Relaxed structures from a DFT study of an O vacancy near the interface of amorphous HfO2 on amorphous InGaZn4O7

They can include metastable forms and reference structures, such as a clean host or a free molecule. Learned potentials proposed many of the starting structures, and made any amorphous part.

A periodic cell (Ga11Hf40In11O156Zn44), relaxed in HSE06:
262
Lattice="11 0 0 0 11 0 0 0 26.5684" pbc="T T T"
O 4.369 8.619 0.136
O 10.939 7.127 0.545
O 2.934 6.487 0.648
In 1.446 2.504 0.91
O 6.749 8.982 0.925
O 9.705 9.516 0.893
Zn 7.344 7.124 1.126
Zn 0.146 10.806 1.122
O 6.148 5.58 1.322
Zn 5.848 1.815 1.439
Zn 2.831 8.375 1.414
O 1.283 4.484 1.461
O 5.116 10.99 1.541
O 1.831 9.957 1.565
In 7.967 10.535 1.551
Zn 4.397 6.051 1.967
O 10.833 1.612 2.131
O 7.768 1.496 2.163
Zn 10.185 7.957 2.194
Zn 3.291 0.029 2.268
O 2.588 1.833 2.538
Zn 5.531 9.163 2.51
O 5.351 3.272 2.597
O 8.872 4.209 2.611
Zn 6.885 4.401 2.707
Ga 9.215 2.432 2.751
O 8.441 7.292 2.8
O 4.194 7.844 2.873
Zn 1.445 5.227 3.195
O 3.438 5.458 3.62
O 0.146 6.616 3.648
O 7.063 9.998 3.553
In 3.685 3.242 3.735
Zn 0.969 1.769 3.824
O 10.293 9.275 3.946
In 9.054 5.733 4.109
O 4.021 10.551 4.105
Zn 5.817 0.269 4.376
O 1.662 3.584 4.364
Zn 8.24 8.724 4.449
O 9.515 1.951 4.529
O 7.128 4.843 4.638
Ga 3.654 7.077 4.589
Zn 10.037 0.079 4.711
Ga 0.438 8.052 4.782
O 2.251 8.435 4.79
O 4.986 2.093 5.031
Zn 6.356 3.349 5.492
Ga 3.084 9.95 5.497
O 5.141 7.372 5.62
O 8.276 7.201 5.668
O 10.048 4.971 5.846
Zn 1.048 4.64 5.92
Zn 9.518 3.103 6.116
Zn 6.553 6.098 6.085
O 8.784 10.38 6.051
Ga 0.967 1.234 6.251
O 2.373 6.04 6.312
O 5.976 10.849 6.383
O 0.053 7.922 6.566
O 2.709 0.486 6.688
Zn 4.564 1.285 6.721
Zn 5.572 8.897 6.741
O 7.701 2.437 6.831
Ga 7.649 0.52 6.932
O 0.49 2.932 6.919
O 5.347 4.495 6.905
O 3.564 9.165 7.123
In 9.464 6.551 7.308
Zn 10.099 9.533 7.279
O 10.982 0.279 7.528
Zn 3.704 5.279 7.522
Zn 2.009 7.59 7.559
O 7.633 5.499 7.989
In 6.55 3.623 8.418
O 6.406 8.299 8.388
Ga 2.708 10.364 8.419
O 5.085 1.982 8.452
O 7.67 0.251 8.742
Zn 0.642 3.875 8.673
O 10.691 5.575 8.723
O 9.366 8.392 8.726
O 1.447 9.071 8.777
O 2.602 4.166 8.934
O 3.513 6.856 8.9
Ga 0.246 0.944 9.222
Zn 3.324 2.434 9.311
O 2.096 0.878 9.398
Zn 4.649 8.34 9.422
Zn 5.742 0.514 9.552
In 6.763 6.425 9.624
O 4.191 10.24 9.647
O 10.694 2.573 9.77
In 7.693 9.334 9.822
O 5.359 4.865 10.053
In 10.911 8.93 10.189
O 10.232 10.897 10.328
Zn 8.263 1.337 10.428
O 7.353 3.098 10.388
In 3.321 5.521 10.497
Ga 10.312 5.919 10.459
O 8.46 6.117 10.883
O 6.079 7.97 10.855
O 4.066 2.06 11.089
O 0.522 7.168 11.053
O 6.885 10.993 11.074
Zn 5.591 3.34 11.399
O 8.96 8.901 11.473
Zn 8.457 4.253 11.61
In 3.462 10.97 11.577
Zn 10.803 2.598 11.712
O 10.461 4.545 11.694
O 1.699 9.892 11.907
O 2.328 4.607 12.109
O 3.714 6.951 12.074
Zn 2.053 8.011 12.152
Zn 9.546 10.638 12.201
O 9.103 1.593 12.267
Zn 2.754 2.671 12.447
Zn 8.341 7.405 12.542
Ga 5.197 7.941 12.566
O 4.793 9.734 12.64
O 1.026 1.847 12.972
Zn 6.448 10.786 12.951
Zn 0.551 5.463 13.09
O 5.159 4.016 13.186
O 6.578 7.039 13.418
O 3.751 0.935 13.492
O 8.198 4.099 13.532
Zn 3.491 5.098 13.662
Zn 1.109 10.878 13.692
O 6.568 1.625 13.784
Ga 8.3 2.276 13.847
O 1.412 7.147 13.758
O 9.582 6.661 13.876
O 10.251 9.982 13.866
Zn 6.521 5.098 13.962
Zn 10.767 8.13 14.348
O 7.214 9.593 14.296
O 2.966 3.19 14.426
O 10.936 4.279 14.646
Zn 4.12 10.253 14.643
Hf 4.833 2.237 14.699
O 4.544 8.196 14.755
O 2.215 9.728 14.899
Hf 1.136 2.696 14.996
O 9.326 1.536 15.176
Hf 9.29 5.273 15.363
Hf 2.593 7.719 15.421
Hf 8.785 10.336 15.376
O 3.099 5.757 15.458
Hf 6.535 7.856 15.536
O 1.002 0.859 15.595
O 7.278 5.901 15.609
O 4.805 0.692 16.033
O 5.098 3.772 16.052
O 8.508 8.35 16.113
O 8.2 3.769 16.224
O 0.666 7.928 16.164
O 7.575 0.451 16.566
O 10.29 9.993 16.614
O 1.815 3.32 16.816
Hf 1.336 10.282 16.874
O 5.403 6.57 17.026
O 5.903 9.103 17.026
Hf 3.377 4.629 17.144
O 9.829 6.032 17.141
Hf 8.737 2.083 17.224
O 2.921 8.771 17.191
Hf 6.593 4.715 17.375
Hf 10.122 8.04 17.48
Hf 5.872 0.069 17.685
O 1.942 0.715 18.085
O 10.24 3.512 18.063
Hf 4.491 7.928 18.189
O 10.144 1.033 18.301
O 7.24 2.848 18.324
O 2.983 6.23 18.328
Hf 0.897 2.31 18.527
O 4.881 4.259 18.507
O 0.346 9.401 18.648
O 7.678 5.795 18.737
O 8.762 8.666 18.925
O 7.482 0.278 19.035
O 4.73 9.886 18.967
O 5.083 1.491 19.221
O 2.313 3.806 19.208
Hf 9.54 5.097 19.197
O 0.299 6.87 19.337
Hf 9.352 10.611 19.58
O 5.639 7.438 19.846
Hf 4.174 3.228 20.098
Hf 1.84 5.684 20.086
Hf 7.191 1.985 20.329
Hf 7.662 7.711 20.316
O 8.639 3.627 20.378
Hf 1.059 8.771 20.381
O 0.62 2.002 20.529
O 2.745 7.572 20.628
O 2.381 10.312 20.577
Hf 4.337 10.974 20.555
O 10.934 4.677 20.732
O 8.968 1.121 20.857
O 8.97 6.402 20.932
O 5.881 3.416 21.115
O 10.866 10.344 21.061
O 3.313 1.665 21.192
O 3.549 4.989 21.19
O 8.346 9.512 21.288
O 6.137 0.518 21.437
Hf 9.998 2.735 21.579
Hf 4.679 7.395 21.676
Hf 1.563 0.711 21.854
O 4.687 9.45 21.898
O 10.938 7.995 22.072
O 6.693 8.001 22.176
O 1.386 5.953 22.313
Hf 10.212 5.894 22.465
O 5.722 5.892 22.643
O 7.826 2.54 22.668
Hf 6.55 10.055 22.744
Hf 9.856 9.87 22.851
O 10.825 1.169 22.951
O 1.725 3.284 23.014
Hf 6.52 4.077 22.977
O 1.619 9.738 23.02
Hf 2.948 4.707 23.146
O 10.278 3.95 23.195
O 8.253 5.5 23.44
O 3.541 7.276 23.36
Hf 1.514 7.723 23.469
O 8.255 10.896 23.549
O 4.6 3.495 23.645
O 2.314 1.013 23.808
O 8.811 8.286 23.798
Hf 7.093 7.088 24.106
O 5.693 0.598 24.229
Hf 0.523 2.477 24.515
O 10.939 6.735 24.474
O 6.011 8.891 24.512
Hf 7.732 1.512 24.651
O 10.76 9.68 24.74
Hf 4.024 1.9 24.871
Zn 9.116 4.145 24.891
O 2.441 5.689 24.866
O 7.16 3.583 24.967
Hf 1.806 10.446 25.016
O 9.518 2.103 25.105
O 5.577 6.124 25.253
O 2.132 8.428 25.284
Hf 3.892 7.172 25.468
O 2.365 2.895 25.648
O 10.956 4.122 25.733
Hf 9.835 8.11 25.651
O 3.635 0.033 25.759
O 8.172 7.019 25.918
O 0.786 0.882 26.101
Hf 5.524 10.189 26.075
O 7.264 0.349 26.275
Zn 5.894 4.417 26.269
O 5.094 2.615 26.376
Hf 1.07 5.644 26.4

A periodic cell (Ga11Hf40In11O156Zn44), relaxed in HSE06:
262
Lattice="11 0 0 0 11 0 0 0 26.5684" pbc="T T T"
O 4.327 8.602 0.093
O 2.918 6.455 0.627
O 10.934 7.091 0.554
In 1.68 2.474 0.842
O 6.727 8.931 0.887
O 9.688 9.478 0.851
Zn 7.327 7.054 1.107
Zn 0.118 10.809 1.063
Zn 5.583 1.707 1.242
O 1.334 4.43 1.429
O 6.145 5.496 1.355
Zn 2.778 8.341 1.403
O 1.792 9.935 1.529
O 5.069 10.878 1.545
In 7.934 10.44 1.58
O 0.12 1.604 2.041
Zn 4.41 6.072 1.959
Zn 10.17 7.916 2.189
Zn 3.25 10.958 2.279
O 2.797 1.858 2.487
Zn 5.468 9.088 2.517
O 5.632 2.974 2.628
O 8.965 4.012 2.666
Zn 6.988 4.292 2.668
Ga 9.6 2.346 2.838
O 8.442 7.141 2.758
O 8.529 0.871 2.878
O 4.117 7.81 2.862
Zn 1.546 5.142 3.183
O 3.553 5.386 3.593
O 6.941 9.817 3.598
In 3.901 3.216 3.737
O 0.168 6.488 3.654
Zn 1.179 1.789 3.831
O 10.195 9.14 3.899
In 9.119 5.62 4.126
O 3.949 10.576 4.098
Zn 9.549 0.002 4.382
O 1.865 3.541 4.4
Zn 8.142 8.512 4.351
Zn 5.758 0.153 4.466
O 10.267 1.898 4.59
O 7.146 4.831 4.575
Ga 3.582 7.045 4.645
O 2.172 8.421 4.65
Ga 0.392 7.977 4.758
O 5.086 2.081 5.091
Ga 2.677 10.123 5.289
Zn 6.485 3.332 5.527
O 8.31 7.108 5.649
O 5.088 7.405 5.648
Zn 1.148 4.625 5.897
O 10.133 4.914 5.867
Zn 6.534 6.125 6.016
O 8.849 10.465 6.082
Zn 9.728 2.993 6.181
O 2.459 6.1 6.188
O 5.998 10.847 6.441
Ga 1.313 1.21 6.46
O 0.095 7.929 6.571
Zn 4.699 1.333 6.818
O 7.862 2.424 6.752
Zn 5.33 8.946 6.822
O 0.637 2.914 6.92
O 5.44 4.542 6.884
Ga 7.669 0.525 6.975
O 3.314 9.476 6.954
Zn 10.164 9.593 7.243
In 9.514 6.542 7.311
O 2.915 1.13 7.484
Zn 3.779 5.341 7.467
Zn 2.055 7.712 7.533
O 0.205 0.25 7.628
O 7.71 5.523 8.029
O 6.302 8.338 8.417
O 5.304 2.074 8.537
In 6.638 3.701 8.453
Ga 2.703 10.471 8.533
Zn 0.71 3.873 8.678
O 10.743 5.568 8.72
O 9.366 8.43 8.679
O 7.706 0.279 8.774
O 3.539 6.894 8.764
O 2.663 4.183 8.914
O 1.524 9.08 8.908
Zn 3.333 2.367 9.202
Ga 0.282 0.933 9.349
In 6.792 6.515 9.601
Zn 5.761 0.572 9.653
Zn 4.595 8.329 9.655
O 4.227 10.268 9.675
O 10.71 2.595 9.766
In 7.697 9.379 9.814
O 2.056 0.799 9.858
O 5.409 4.961 10.067
In 10.872 8.944 10.177
O 10.146 10.918 10.339
Zn 8.309 1.367 10.439
O 7.404 3.14 10.434
In 3.35 5.568 10.421
Ga 10.328 5.92 10.447
O 8.488 6.126 10.87
O 6.243 8.056 10.921
O 0.503 7.183 11.049
O 6.944 0.035 11.12
O 4.079 2.152 11.054
Zn 5.59 3.389 11.365
O 8.994 8.908 11.466
In 3.353 0.041 11.563
Zn 8.487 4.286 11.626
O 3.747 7.328 11.602
Zn 10.806 2.615 11.719
O 10.508 4.562 11.701
O 1.617 9.938 12.019
Zn 2.019 8.064 12.076
O 2.453 4.74 12.155
Zn 9.53 10.636 12.231
O 9.136 1.609 12.309
Zn 2.772 2.737 12.414
Zn 8.306 7.42 12.491
Ga 5.192 8.031 12.568
O 4.774 9.829 12.642
O 1.049 1.913 12.984
Zn 6.449 10.824 12.969
Zn 0.631 5.471 13.056
O 5.174 4.015 13.212
O 6.549 7.053 13.405
O 3.75 1.008 13.476
O 8.218 4.115 13.549
O 1.457 7.167 13.706
Zn 1.073 10.898 13.724
O 6.585 1.637 13.839
Zn 3.515 5.004 13.812
Ga 8.312 2.284 13.864
Zn 6.529 5.125 13.933
O 9.541 6.692 13.862
O 10.215 9.989 13.92
Zn 10.763 8.123 14.297
O 7.194 9.605 14.33
O 2.951 3.194 14.458
O 10.957 4.309 14.632
O 4.521 8.157 14.65
Zn 4.096 10.295 14.588
Hf 4.835 2.247 14.708
O 2.227 9.764 14.929
Hf 1.113 2.697 15
O 9.325 1.557 15.215
Hf 9.273 5.272 15.301
Hf 2.587 7.735 15.376
Hf 8.779 10.311 15.436
O 3.059 5.77 15.527
Hf 6.536 7.867 15.515
O 0.963 0.859 15.615
O 7.253 5.913 15.596
O 4.786 0.697 16.034
O 5.06 3.79 16.084
O 0.643 7.932 16.111
O 8.167 3.787 16.226
O 8.481 8.351 16.154
O 7.569 0.449 16.613
O 10.274 9.979 16.714
O 1.795 3.308 16.836
Hf 1.328 10.251 16.876
O 5.387 6.575 17.025
O 5.857 9.108 17.006
O 9.78 6.006 17.086
Hf 8.729 2.108 17.219
Hf 3.341 4.635 17.201
O 2.924 8.736 17.16
Hf 6.575 4.738 17.359
Hf 10.154 7.976 17.501
Hf 5.836 0.064 17.681
O 1.907 0.68 18.108
O 10.218 3.502 18.071
Hf 4.475 7.929 18.178
O 10.097 1.026 18.342
O 7.224 2.854 18.328
O 2.967 6.239 18.413
Hf 0.87 2.287 18.522
O 4.874 4.285 18.532
O 0.501 9.228 18.642
O 7.668 5.845 18.749
O 8.806 8.648 18.971
O 4.692 9.891 18.982
O 7.408 0.246 19.084
O 5.077 1.502 19.239
O 2.284 3.807 19.211
Hf 9.546 5.11 19.181
O 0.156 6.655 19.225
Hf 9.269 10.621 19.606
O 5.586 7.418 19.856
Hf 4.155 3.251 20.11
Hf 1.768 5.664 20.108
Hf 7.153 2.001 20.314
Hf 7.632 7.653 20.279
O 8.596 3.621 20.41
O 0.565 2.005 20.521
Hf 1.083 8.867 20.466
Hf 4.346 10.995 20.583
O 2.643 7.54 20.746
O 2.382 10.37 20.658
O 10.876 4.642 20.781
O 8.905 1.13 20.895
O 8.913 6.368 20.966
O 10.806 10.367 21.046
O 5.867 3.427 21.132
O 3.307 1.701 21.176
O 3.465 4.916 21.262
O 8.293 9.524 21.322
O 6.118 0.544 21.496
Hf 9.959 2.745 21.584
Hf 4.657 7.376 21.704
Hf 1.542 0.81 21.882
O 4.72 9.435 21.885
O 10.909 7.934 22.037
O 6.691 7.946 22.16
O 1.327 5.854 22.353
Hf 10.142 5.878 22.494
O 5.684 5.887 22.689
Hf 6.623 9.996 22.683
O 7.786 2.533 22.768
O 1.575 3.051 22.897
Hf 9.891 9.868 22.889
O 10.778 1.104 23.017
Hf 6.454 4.065 23.003
O 1.438 9.691 22.992
O 10.204 3.918 23.24
Hf 2.771 4.515 23.156
O 3.538 7.363 23.388
Hf 1.497 7.656 23.439
O 8.201 5.467 23.48
O 4.523 3.451 23.604
O 8.246 10.865 23.638
O 2.482 0.85 23.728
O 8.812 8.259 23.796
Hf 7.073 7.087 24.121
O 5.688 0.64 24.346
O 10.916 6.723 24.467
O 6.07 8.931 24.499
Hf 0.353 2.477 24.568
Hf 7.678 1.514 24.666
Hf 4.001 1.831 24.807
O 2.393 5.667 24.814
O 10.713 9.7 24.798
Zn 9.006 4.184 24.942
O 7.044 3.555 25.022
Hf 1.781 10.407 24.981
O 9.431 2.105 25.236
O 5.564 6.148 25.29
O 2.071 8.402 25.267
O 2.257 2.936 25.453
Hf 3.844 7.137 25.45
O 10.851 4.162 25.737
Hf 9.829 8.089 25.661
O 3.599 0.027 25.818
O 8.172 6.974 25.918
O 0.802 0.886 26.03
Hf 5.486 10.161 26.09
Zn 5.79 4.417 26.286
O 4.775 2.741 26.411
Hf 1.046 5.61 26.396
O 7.11 0.588 26.535

A periodic cell (Ga11Hf40In11O156Zn44, charge -1, net moment 1 μB), relaxed in HSE06:
262
Lattice="11 0 0 0 11 0 0 0 26.5684" pbc="T T T"
O 4.344 8.598 0.09
O 10.932 7.069 0.54
O 2.934 6.436 0.64
O 9.697 9.457 0.832
In 1.649 2.46 0.884
O 6.724 8.92 0.897
Zn 7.33 7.051 1.1
Zn 0.113 10.789 1.074
O 6.152 5.492 1.335
Zn 5.334 1.752 1.362
Zn 2.802 8.321 1.41
O 1.309 4.423 1.452
O 1.817 9.925 1.463
O 5.078 10.891 1.521
In 7.94 10.435 1.563
Zn 4.422 6.041 1.982
O 0.125 1.571 2.079
Zn 10.167 7.894 2.183
Zn 3.24 10.93 2.288
O 2.832 1.849 2.488
Zn 5.48 9.078 2.519
O 5.543 3.076 2.643
O 8.96 4.009 2.657
Zn 6.985 4.3 2.67
O 8.433 7.14 2.75
O 8.516 0.877 2.855
Ga 9.596 2.346 2.852
O 4.13 7.8 2.859
Zn 1.518 5.154 3.198
O 3.514 5.4 3.606
O 0.148 6.506 3.641
O 6.939 9.827 3.593
In 3.858 3.243 3.818
Zn 1.177 1.747 3.872
O 10.192 9.156 3.877
In 9.106 5.623 4.13
O 3.955 10.555 4.086
Zn 8.136 8.518 4.35
Zn 9.524 0.005 4.375
O 1.821 3.534 4.401
Zn 5.759 0.148 4.478
O 10.241 1.894 4.598
O 7.139 4.833 4.574
O 2.161 8.428 4.622
Ga 3.568 7.047 4.655
Ga 0.379 7.992 4.752
O 5.085 2.064 5.09
Ga 2.674 10.119 5.281
Zn 6.482 3.33 5.53
O 8.309 7.115 5.639
O 5.085 7.405 5.643
Zn 1.133 4.632 5.912
O 10.127 4.918 5.866
Zn 6.532 6.121 6.038
O 8.833 10.45 6.072
Zn 9.713 2.999 6.191
O 2.448 6.106 6.188
O 5.987 10.838 6.448
Ga 1.306 1.221 6.465
O 0.094 7.94 6.565
O 7.856 2.415 6.747
Zn 4.7 1.338 6.829
Zn 5.326 8.942 6.814
O 0.624 2.918 6.929
O 5.418 4.528 6.875
O 3.295 9.473 6.945
Ga 7.663 0.519 6.97
Zn 10.154 9.596 7.237
In 9.506 6.548 7.311
O 2.907 1.124 7.475
Zn 3.764 5.333 7.474
Zn 2.039 7.708 7.538
O 0.202 0.249 7.624
O 7.695 5.534 8.002
In 6.638 3.692 8.447
O 6.295 8.338 8.411
Ga 2.694 10.471 8.53
O 5.284 2.07 8.553
Zn 0.698 3.88 8.686
O 10.741 5.58 8.73
O 9.363 8.435 8.675
O 7.705 0.279 8.771
O 3.522 6.896 8.767
O 2.649 4.181 8.919
O 1.522 9.079 8.918
Zn 3.326 2.371 9.21
Ga 0.276 0.936 9.344
Zn 5.76 0.557 9.642
In 6.778 6.502 9.595
Zn 4.591 8.329 9.625
O 4.217 10.264 9.675
O 10.697 2.597 9.769
In 7.69 9.373 9.805
O 2.05 0.803 9.854
O 5.389 4.959 10.079
In 10.86 8.936 10.171
O 10.148 10.915 10.336
Zn 8.298 1.382 10.428
In 3.336 5.569 10.428
O 7.395 3.149 10.452
Ga 10.319 5.923 10.457
O 8.477 6.133 10.881
O 6.227 8.057 10.914
O 6.943 0.038 11.118
O 4.059 2.154 11.075
O 0.489 7.188 11.078
Zn 5.579 3.392 11.367
O 8.98 8.907 11.468
In 3.353 0.049 11.563
Zn 8.474 4.295 11.638
O 3.727 7.314 11.634
Zn 10.796 2.624 11.718
O 10.496 4.57 11.719
O 1.624 9.955 12.043
Zn 2.012 8.078 12.088
O 2.432 4.749 12.178
Zn 9.514 10.643 12.21
O 9.129 1.617 12.308
Zn 2.757 2.751 12.42
Zn 8.292 7.422 12.497
Ga 5.19 8.033 12.536
O 4.76 9.824 12.653
O 1.036 1.935 13
Zn 6.433 10.829 12.956
Zn 0.637 5.485 13.056
O 5.173 4.014 13.228
O 6.519 7.057 13.417
O 3.745 1.005 13.498
O 8.226 4.133 13.578
O 1.441 7.191 13.731
Zn 1.067 10.916 13.729
O 6.585 1.637 13.845
Zn 3.521 5.019 13.812
Ga 8.308 2.298 13.855
Zn 6.53 5.126 13.945
O 9.518 6.716 13.895
O 10.203 10.011 13.902
Zn 10.753 8.15 14.286
O 7.166 9.604 14.32
O 2.953 3.205 14.474
Zn 4.089 10.293 14.602
Hf 4.833 2.245 14.709
O 10.959 4.343 14.66
O 4.497 8.184 14.708
Hf 1.111 2.723 15.004
O 2.211 9.782 14.961
O 9.312 1.573 15.213
Hf 9.279 5.298 15.335
Hf 2.564 7.749 15.405
Hf 8.746 10.346 15.392
O 3.06 5.785 15.53
Hf 6.505 7.87 15.512
O 0.953 0.887 15.622
O 7.255 5.924 15.614
O 4.785 0.706 16.05
O 5.072 3.794 16.089
O 0.619 7.961 16.13
O 8.458 8.375 16.143
O 8.186 3.809 16.262
O 7.551 0.472 16.59
O 10.242 10.019 16.651
O 1.796 3.326 16.846
Hf 1.298 10.286 16.877
O 5.381 6.568 17.038
O 5.846 9.109 17.006
O 9.798 6.041 17.142
Hf 8.727 2.106 17.226
Hf 3.359 4.63 17.189
O 2.875 8.74 17.215
Hf 6.576 4.735 17.375
Hf 10.087 8.045 17.463
Hf 5.843 0.066 17.684
O 1.921 0.701 18.102
O 10.23 3.52 18.079
Hf 4.463 7.926 18.185
O 10.116 1.042 18.326
O 7.221 2.848 18.336
O 2.976 6.222 18.397
Hf 0.881 2.302 18.529
O 4.876 4.264 18.542
O 0.333 9.367 18.649
O 7.663 5.83 18.773
O 8.75 8.651 18.948
O 4.713 9.874 18.981
O 7.45 0.252 19.056
O 5.072 1.479 19.237
O 2.303 3.789 19.231
Hf 9.542 5.108 19.201
O 0.266 6.821 19.346
Hf 9.324 10.604 19.583
O 5.594 7.412 19.85
Hf 4.165 3.216 20.112
Hf 1.814 5.663 20.114
Hf 7.175 1.973 20.32
Hf 7.631 7.649 20.285
O 8.621 3.616 20.393
Hf 1.037 8.762 20.392
O 0.596 1.982 20.531
O 2.369 10.298 20.6
Hf 4.331 10.954 20.577
O 10.911 4.649 20.745
O 2.692 7.547 20.706
O 8.943 1.109 20.872
O 8.948 6.378 20.956
O 5.877 3.399 21.125
O 10.839 10.328 21.058
O 3.305 1.65 21.197
O 3.523 4.952 21.231
O 8.313 9.508 21.311
O 6.126 0.51 21.463
Hf 9.981 2.724 21.581
Hf 4.662 7.36 21.692
Hf 1.543 0.712 21.856
O 4.703 9.421 21.903
O 10.922 7.96 22.06
O 6.69 7.95 22.155
O 1.357 5.891 22.332
Hf 10.18 5.873 22.49
O 7.815 2.517 22.716
O 5.717 5.87 22.665
Hf 6.61 9.997 22.691
Hf 9.871 9.851 22.869
O 10.797 1.118 22.975
O 1.654 3.166 22.956
Hf 6.497 4.048 22.986
O 1.554 9.702 23.016
O 10.242 3.919 23.208
Hf 2.859 4.606 23.152
O 3.54 7.28 23.38
Hf 1.508 7.683 23.449
O 8.229 5.458 23.463
O 4.564 3.458 23.603
O 8.252 10.86 23.606
O 2.37 0.925 23.773
O 8.81 8.249 23.788
Hf 7.082 7.068 24.105
O 5.698 0.619 24.289
Hf 0.449 2.448 24.542
O 10.926 6.709 24.451
O 6.069 8.907 24.493
Hf 7.706 1.49 24.675
Hf 4.002 1.839 24.781
O 2.413 5.646 24.849
O 10.742 9.659 24.756
Zn 9.065 4.14 24.907
O 7.097 3.541 24.995
Hf 1.797 10.401 25.014
O 9.479 2.088 25.167
O 5.573 6.125 25.268
O 2.095 8.382 25.276
O 2.31 2.897 25.541
Hf 3.859 7.123 25.467
O 10.903 4.124 25.718
Hf 9.834 8.072 25.651
O 3.63 0.018 25.769
O 8.173 6.968 25.906
O 0.792 0.863 26.047
Hf 5.515 10.159 26.069
Zn 5.844 4.402 26.269
O 7.198 0.466 26.431
O 4.871 2.7 26.358
Hf 1.059 5.587 26.408
